Relaxed surfaces of Ta3Nb2S2 (I4/mmm)

Miller indices refer to the conventional cell with roughly a = 3.3 Å, c = 21.6 Å. A slab's termination, or an adsorbate's site, needn't be the most stable one. Unless it was free, the lattice is the bulk crystal's, which may come from another functional.

A (001) slab (2 Nb, 2 S and 3 Ta atoms), relaxed in r2SCAN:
7
Lattice="3.3162 0 0 0 3.3162 0 0 0 23.5301" pbc="T T F"
S 0 0 7.448
Nb 1.658 1.658 8.425
Ta 0 0 10.145
Ta 1.658 1.658 11.765
Ta 0 0 13.385
Nb 1.658 1.658 15.105
S 0 0 16.082

A (114) slab (10 Nb, 10 S and 15 Ta atoms), relaxed in r2SCAN:
35
Lattice="4.6898 0 0 2.3449 12.0136 0 0 0 26.9043" pbc="T T F"
S 4.69 7.006 7.224
Nb 2.345 7.437 8.01
Ta 4.69 8.987 8.681
S 2.345 5.425 9.428
Ta 2.345 10.284 9.424
Nb 4.69 6.272 9.876
Ta 4.69 11.672 9.97
S 2.345 2.042 10.511
Nb 4.69 1.231 10.724
Ta 2.345 7.831 10.679
Ta 4.69 9.312 11.456
S 4.69 4.366 11.554
Nb 2.345 5.208 11.983
Ta 2.345 10.854 12.102
Ta 4.69 6.803 12.724
Nb 2.345 0.528 12.792
S 4.69 1.339 13.186
Ta 2.345 8.352 13.452
S 2.345 3.352 13.718
Nb 4.69 4.163 14.112
Ta 4.69 9.901 14.18
Ta 2.345 5.851 14.802
Nb 2.345 11.497 14.921
S 2.345 0.324 15.35
Ta 4.69 7.392 15.448
Nb 2.345 3.46 16.181
Ta 2.345 8.873 16.225
S 4.69 2.648 16.393
Ta 4.69 5.032 16.934
Nb 4.69 10.432 17.028
Ta 2.345 6.42 17.48
S 2.345 11.279 17.476
Ta 4.69 7.717 18.223
Nb 2.345 9.267 18.895
S 4.69 9.698 19.68

A (112) slab (10 Nb, 10 S and 15 Ta atoms), relaxed in r2SCAN:
35
Lattice="4.6898 0 0 0 11.3063 0 0 0 25.8654" pbc="T T F"
S 0 7.198 7.124
Nb 2.345 7.77 7.807
Ta 0 9.434 8.148
Ta 2.345 10.864 8.596
Ta 0 1.045 8.833
S 0 3.504 8.857
Nb 2.345 2.719 9.224
S 2.345 6.087 9.606
Nb 0 7.009 9.85
Ta 2.345 8.732 10.336
Ta 0 10.351 10.782
Ta 2.345 0.692 11.087
Nb 0 2.481 11.409
S 2.345 3.339 11.591
S 0 5.55 11.921
Nb 2.345 6.445 12.151
Ta 0 8.174 12.548
Ta 2.345 9.847 12.933
Ta 0 0.214 13.317
Nb 2.345 1.944 13.714
S 0 2.838 13.944
S 2.345 5.049 14.274
Nb 0 5.907 14.457
Ta 2.345 7.696 14.778
Ta 0 9.343 15.083
Ta 2.345 10.962 15.529
Nb 0 1.38 16.016
S 2.345 2.302 16.259
Nb 2.345 5.669 16.641
S 0 4.884 17.008
Ta 0 7.344 17.032
Ta 2.345 8.831 17.27
Ta 0 10.26 17.718
Nb 2.345 0.619 18.058
S 0 1.19 18.741

A (116) slab (12 Nb, 12 S and 18 Ta atoms), relaxed in r2SCAN:
42
Lattice="4.6898 0 0 0 13.108 0 0 0 29.4245" pbc="T T F"
S 0 6.614 7.379
Nb 2.345 6.897 8.224
Ta 0 8.288 9.184
S 2.345 4.684 9.294
Nb 0 5.471 9.877
Ta 2.345 9.448 10.133
Ta 0 10.724 10.933
Ta 2.345 6.841 10.955
S 0 3.331 11.21
Nb 2.345 4.077 11.787
S 0 13.004 11.795
Nb 2.345 12.183 11.89
Ta 0 8.152 11.965
Ta 0 5.475 12.816
Ta 2.345 9.545 12.859
S 2.345 1.915 13.127
Nb 0 2.662 13.677
Ta 2.345 6.83 13.804
Nb 0 11.104 13.809
S 2.345 11.817 14.311
Ta 2.345 4.132 14.677
Ta 0 8.241 14.747
S 0 0.556 15.113
Nb 2.345 1.27 15.615
Ta 0 5.543 15.62
Nb 2.345 9.712 15.747
S 0 10.458 16.298
Ta 0 2.829 16.565
Ta 2.345 6.898 16.609
Nb 0 0.19 17.534
Ta 2.345 4.222 17.459
Nb 0 8.296 17.637
S 2.345 12.477 17.63
S 2.345 9.043 18.214
Ta 2.345 1.65 18.491
Ta 0 5.532 18.47
Ta 0 2.925 19.292
Nb 2.345 6.902 19.547
S 0 7.689 20.13
Ta 2.345 4.085 20.24
Nb 0 5.476 21.201
S 2.345 5.76 22.046

A (116) slab (18 Nb, 18 S and 27 Ta atoms), relaxed in r2SCAN:
63
Lattice="4.6898 0 0 0 13.108 0 0 0 35.3603" pbc="T T F"
S 0 6.412 7.398
Nb 2.345 6.737 8.226
Ta 0 8.175 9.122
S 2.345 4.554 9.37
Nb 0 5.358 9.917
Ta 2.345 9.349 10.041
Ta 0 10.655 10.783
Ta 2.345 6.769 10.95
S 0 3.274 11.332
S 0 12.948 11.643
Nb 2.345 12.112 11.72
Nb 2.345 4.064 11.867
Ta 0 8.1 11.918
Ta 2.345 9.519 12.76
Ta 0 5.471 12.882
S 2.345 1.972 13.297
Nb 0 11.093 13.65
Nb 0 2.766 13.828
Ta 2.345 6.829 13.811
S 2.345 11.837 14.14
Ta 0 8.23 14.696
Ta 2.345 4.196 14.836
S 0 0.688 15.278
Nb 2.345 9.757 15.596
Ta 0 5.568 15.728
Nb 2.345 1.476 15.816
S 0 10.504 16.093
Ta 2.345 6.939 16.625
Ta 0 2.934 16.792
S 2.345 12.52 17.299
Nb 0 8.432 17.568
Ta 2.345 4.299 17.68
Nb 0 0.167 17.792
S 2.345 9.187 18.061
Ta 0 5.665 18.568
Ta 2.345 1.659 18.735
S 0 11.202 19.268
Nb 2.345 7.122 19.544
Ta 0 3.03 19.632
Nb 2.345 11.949 19.764
S 0 7.91 20.082
Ta 2.345 4.402 20.524
Ta 0 0.368 20.665
S 2.345 9.869 21.22
Ta 2.345 1.769 21.549
Nb 0 5.832 21.533
Nb 0 10.613 21.711
S 2.345 6.626 22.063
Ta 0 3.127 22.479
Ta 2.345 12.187 22.6
Ta 0 0.498 23.442
Nb 2.345 4.534 23.493
Nb 2.345 9.594 23.641
S 0 8.758 23.718
S 0 5.324 24.029
Ta 2.345 1.829 24.411
Ta 0 11.051 24.578
Ta 2.345 12.357 25.32
Nb 0 3.24 25.443
S 2.345 4.044 25.99
Ta 0 0.423 26.238
Nb 2.345 1.861 27.134
S 0 2.186 27.962

A (110) slab (10 Nb, 10 S and 15 Ta atoms), relaxed in r2SCAN:
35
Lattice="4.6898 0 0 -2.3449 11.0604 0 0 0 24.2795" pbc="T T F"
S 2.345 3.918 7.077
S 0 7.142 7.077
Ta 2.345 1.507 7.582
Nb 0 3.206 7.603
Nb 2.345 7.854 7.603
Ta 0 9.553 7.582
Ta 0 0 7.691
S 0 4.41 9.741
S 2.345 6.651 9.741
Nb 2.345 3.483 9.772
Nb 0 7.577 9.772
Ta 2.345 0 9.93
Ta 0 1.676 9.864
Ta 2.345 9.385 9.864
Ta 0 0 12.14
Ta 2.345 1.709 12.14
Nb 0 3.496 12.14
S 2.345 4.383 12.14
S 0 6.677 12.14
Nb 2.345 7.565 12.14
Ta 0 9.351 12.14
Ta 2.345 0 14.35
Ta 0 1.676 14.415
Ta 2.345 9.385 14.415
Nb 2.345 3.483 14.508
S 0 4.41 14.538
S 2.345 6.651 14.538
Nb 0 7.577 14.508
Ta 0 0 16.588
Ta 2.345 1.507 16.698
Nb 0 3.206 16.677
Nb 2.345 7.854 16.677
Ta 0 9.553 16.698
S 2.345 3.918 17.202
S 0 7.142 17.202

A (101) slab (8 Nb, 8 S and 12 Ta atoms), relaxed in r2SCAN with the first 10 atoms held:
28
Lattice="3.3162 0 0 -1.6581 11.184 0 0 0 27.6188" pbc="T T F"
S 1.658 3.53 11.61
Nb 1.658 6.86 12.109
Ta 1.658 10.201 12.61
Nb 0 2.357 13.11
S 0 5.688 13.61
Ta 0 8.351 14.009
Ta 1.658 0.375 14.49
S 1.658 3.038 14.889
Nb 1.658 6.369 15.388
Ta 1.658 9.709 15.889
Ta 0 9.36 7.672
S 1.658 3.761 8.057
Ta 1.658 1.312 8.243
Nb 1.658 7.546 8.8
Ta 1.658 10.685 9.437
Nb 0 2.956 9.719
S 0 6.257 10.222
Ta 0 8.854 10.732
Ta 1.658 0.911 11.248
Nb 0 1.932 16.425
S 0 5.197 16.979
Ta 0 7.908 17.264
Ta 0 11.047 17.696
S 1.658 2.446 18.356
Nb 1.658 6.229 18.565
Ta 1.658 9.315 19.202
Nb 0 0.909 19.502
S 0 7.573 19.991

A (213) slab (32 Nb, 32 S and 48 Ta atoms), relaxed in r2SCAN with the first 40 atoms held:
112
Lattice="11.3063 0 0 0.9726 14.7984 0 0 0 26.5313" pbc="T T F"
Nb 4.763 4.146 11.27
Nb 5.25 11.545 11.27
Ta 11.179 6.696 11.528
Ta 11.665 14.096 11.528
S 5.68 1.856 11.812
S 6.167 9.255 11.812
Ta 1.459 4.363 11.936
Ta 1.945 11.762 11.936
S 8.544 6.87 12.06
S 9.03 14.269 12.06
Ta 3.045 2.029 12.343
Ta 3.532 9.428 12.343
Nb 9.461 4.58 12.602
Nb 9.947 11.979 12.602
Nb 5.25 7.086 12.723
Nb 5.736 14.485 12.723
Ta 11.179 2.238 12.982
Ta 11.665 9.637 12.982
S 6.167 4.797 13.266
S 6.653 12.196 13.266
Ta 1.945 7.303 13.39
Ta 2.432 14.702 13.39
S 8.544 2.411 13.513
S 9.03 9.81 13.513
Ta 3.532 4.97 13.797
Ta 4.018 12.369 13.797
Nb 9.461 0.121 14.056
Nb 9.947 7.52 14.056
Nb 5.25 2.627 14.177
Nb 5.736 10.027 14.177
Ta 0.359 5.178 14.436
Ta 0.845 12.577 14.436
S 6.167 0.338 14.72
S 6.653 7.737 14.72
Ta 1.945 2.845 14.843
Ta 2.432 10.244 14.843
S 9.03 5.351 14.967
S 9.517 12.751 14.967
Ta 3.532 0.511 15.251
Ta 4.018 7.91 15.251
S 4.239 0.316 7.263
Ta 0.44 2.961 7.78
S 10.3 5.048 7.791
Ta 0.979 10.257 7.791
S 10.875 12.403 7.79
Ta 2.014 0.701 8.075
Ta 2.536 8.059 8.059
Nb 8.838 3.065 8.424
Nb 9.375 10.455 8.415
Nb 4.618 13.106 8.548
Ta 10.348 0.792 8.619
Nb 3.922 5.841 8.561
Ta 10.821 8.154 8.622
S 7.807 0.837 8.807
S 4.954 3.477 8.796
S 8.291 8.257 8.796
S 5.438 10.787 8.784
Ta 1.021 5.88 9.056
Ta 1.56 13.27 9.06
Ta 2.498 3.493 9.449
Ta 3.008 10.883 9.455
Nb 4.314 1.241 9.738
Nb 9.609 13.496 9.749
Nb 9.089 6.11 9.754
Nb 4.695 8.643 9.835
Ta 11.226 11.121 10.149
Ta 10.709 3.739 10.152
S 5.63 6.373 10.29
S 6.175 13.741 10.345
Ta 0.975 1.423 10.54
Ta 1.47 8.797 10.528
S 8.549 11.369 10.54
S 8.042 3.971 10.556
Ta 3.032 6.498 10.947
Ta 3.549 13.9 10.908
Nb 8.913 1.632 11.131
Nb 9.396 9.036 11.126
Nb 10.424 10.437 15.535
Nb 9.904 3.04 15.554
Nb 5.775 5.557 15.673
Nb 6.25 12.989 15.66
Ta 0.359 0.726 15.83
Ta 0.854 8.122 15.838
Ta 2.372 5.789 16.198
Ta 2.857 13.201 16.185
S 6.669 3.228 16.265
S 7.024 10.65 16.337
S 9.062 0.818 16.504
S 9.558 8.228 16.502
Ta 3.954 3.485 16.697
Ta 4.408 10.869 16.707
Nb 5.566 1.103 17.031
Nb 10.508 5.951 16.976
Nb 6.022 8.459 17.047
Nb 11.005 13.35 16.965
Ta 0.932 3.662 17.276
Ta 1.487 11.065 17.325
Ta 2.382 1.265 17.738
Ta 2.9 8.628 17.695
Ta 4.296 6.307 18.017
Ta 4.752 13.639 18.03
S 9.806 3.826 18.085
S 6.793 6.363 18.102
S 10.347 11.215 18.067
S 7.247 13.749 18.065
Nb 10.757 1.446 18.204
Nb 11.255 8.825 18.204
Nb 5.916 4.053 18.38
Nb 6.252 11.496 18.439
Ta 1.294 6.507 18.58
Ta 1.765 13.902 18.575
S 4.326 2.272 18.953

A (325) slab (24 Nb, 24 S and 36 Ta atoms), relaxed in r2SCAN with the first 33 atoms held:
84
Lattice="11.3063 0 0 0.4863 11.9467 0 0 0 26.8214" pbc="T T F"
Ta 0.614 1.356 11.36
Ta 10.334 3.722 11.48
Ta 8.747 6.087 11.6
Nb 7.029 8.459 11.693
S 3.249 1.249 11.908
S 6.112 10.797 11.952
Nb 2.332 3.587 12.168
Ta 0.614 5.958 12.26
Ta 10.334 8.324 12.38
Ta 8.747 10.69 12.501
Nb 6.543 1.114 12.593
S 3.249 5.851 12.808
S 5.626 3.453 12.853
Nb 2.332 8.19 13.068
Ta 0.614 10.561 13.161
Ta 9.847 0.98 13.281
Ta 8.261 3.346 13.401
Nb 6.543 5.717 13.494
S 3.249 10.453 13.709
S 5.626 8.055 13.753
Nb 1.846 0.845 13.968
Ta 11.434 3.217 14.061
Ta 9.847 5.582 14.181
Ta 8.261 7.948 14.302
Nb 6.543 10.319 14.394
S 2.762 3.109 14.609
S 5.14 0.711 14.654
Nb 1.846 5.448 14.869
Ta 11.434 7.819 14.962
Ta 9.847 10.185 15.082
Ta 7.775 0.604 15.202
Nb 6.057 2.975 15.295
S 2.762 7.712 15.51
S 7.667 11.805 7.285
S 7.019 4.387 8.079
Nb 7.701 2.041 8.28
Ta 9.795 11.371 8.263
S 3.792 11.475 8.836
Ta 10.79 1.761 8.899
Ta 9.361 4.191 8.926
Ta 1.413 11.248 8.879
S 6.915 8.851 9.147
Nb 7.707 6.5 9.172
Ta 0.979 4.066 9.532
Nb 2.619 1.77 9.579
S 3.47 4.065 9.708
Ta 9.37 8.895 9.746
Ta 10.802 6.408 9.761
Nb 7.535 11.161 9.813
S 6.095 1.594 10.122
Ta 0.996 8.775 10.355
Nb 2.585 6.25 10.458
Ta 8.726 1.488 10.714
Nb 7.002 3.87 10.747
Ta 10.787 11.078 10.748
S 3.474 8.538 10.781
S 6.098 6.192 11.042
Nb 2.848 10.902 11.203
S 5.251 5.359 15.645
Ta 10.985 0.463 15.844
Nb 1.866 10.046 15.802
Ta 9.393 2.827 15.9
Ta 7.844 5.187 16.034
Nb 6.255 7.619 16.118
S 2.34 0.354 16.436
Ta 10.944 5.058 16.677
Nb 1.427 2.71 16.752
Ta 9.365 7.438 16.876
S 5.43 9.844 16.857
Nb 5.741 0.252 16.981
Ta 7.904 9.814 17.03
S 2.185 5.058 17.375
Nb 1.19 7.388 17.417
Ta 10.831 9.7 17.633
Ta 8.917 0.114 17.652
S 4.921 2.463 17.756
Ta 7.424 2.451 17.86
Nb 6.059 4.705 17.885
Nb 1.246 11.936 18.289
Ta 10.375 2.322 18.471
Ta 8.942 4.717 18.463
S 1.852 9.534 18.486
Nb 0.481 4.433 19.081
S 1.38 2.11 19.4

A (323) slab (24 Nb, 24 S and 36 Ta atoms), relaxed in r2SCAN with the first 34 atoms held:
84
Lattice="11.9566 0 0 -5.0586 11.1462 0 0 0 26.3478" pbc="T T F"
S 5.518 6.238 11.101
Ta -4.139 10.577 11.178
S 3.219 3.77 11.256
Ta 5.518 8.911 11.434
Nb 0.92 2.783 11.597
Nb 3.219 7.111 11.673
Ta 10.577 0.983 11.835
S 0.92 6.124 12.013
Ta 3.219 10.463 12.091
S -1.38 3.656 12.169
Ta 0.92 8.797 12.347
Nb 8.278 2.669 12.509
Nb -1.38 6.997 12.586
Ta 5.978 0.869 12.748
S 8.278 6.01 12.926
Ta -1.38 10.349 13.004
S 5.978 3.542 13.082
Ta -3.679 8.683 13.259
Nb 3.679 2.555 13.422
Nb 5.978 6.883 13.498
Ta 1.38 0.755 13.661
S 3.679 5.897 13.839
Ta 5.978 10.235 13.916
S 1.38 3.428 13.994
Ta 3.679 8.569 14.172
Nb -0.92 2.441 14.335
Nb 1.38 6.77 14.411
Ta 8.738 0.642 14.573
S -0.92 5.783 14.751
Ta 1.38 10.122 14.829
S 8.738 3.314 14.907
Ta -0.92 8.455 15.085
Nb 6.438 2.327 15.247
Nb 8.738 6.656 15.324
S -0.148 7.262 7.238
Ta 0.205 9.478 8.042
S 7.296 6.977 8.059
S 4.926 3.641 8.186
Nb -2.348 7.774 8.198
Ta 5.265 1.291 8.416
Ta -2.194 10.91 8.572
Ta 7.388 9.385 8.714
Nb 2.724 2.917 8.992
Ta 0.496 1.206 9.084
S 0.406 3.705 9.062
S 2.83 6.767 9.144
Nb 5.154 7.648 9.095
Ta 5.114 10.796 9.436
Ta 2.69 9.267 9.546
Nb 0.496 7.355 9.771
Ta 7.752 1.103 9.916
Nb 10.208 2.792 9.881
S 7.885 3.627 10.144
S -1.835 6.35 10.162
Ta 0.453 10.674 10.439
Ta -1.84 9.01 10.541
Nb 5.552 2.921 10.62
Nb 7.808 7.191 10.716
Ta 3.221 1.107 10.945
Ta 4.146 0.557 15.464
Ta -3.21 10.032 15.656
S 4.143 3.253 15.837
S 6.393 5.771 15.753
Ta 6.45 8.399 15.922
Nb 4.084 6.725 16.146
Nb 1.833 2.276 16.229
Ta 11.512 0.396 16.312
Ta 4.14 9.897 16.65
S -0.529 2.984 16.8
Nb 9.127 1.924 16.933
Ta 1.829 8.353 16.926
S 1.888 5.866 16.95
Nb -0.487 6.602 17.021
Ta 6.885 0.183 17.291
Ta -0.475 9.81 17.434
Nb 4.568 1.852 17.809
Ta -2.756 8.252 17.768
S 6.939 2.592 17.929
S 9.304 5.766 17.883
Nb 7.014 6.797 17.914
Ta 2.305 0.089 18.139
Ta 6.866 9.708 18.258
Nb 0.132 1.453 18.64
S 2.42 2.477 18.869
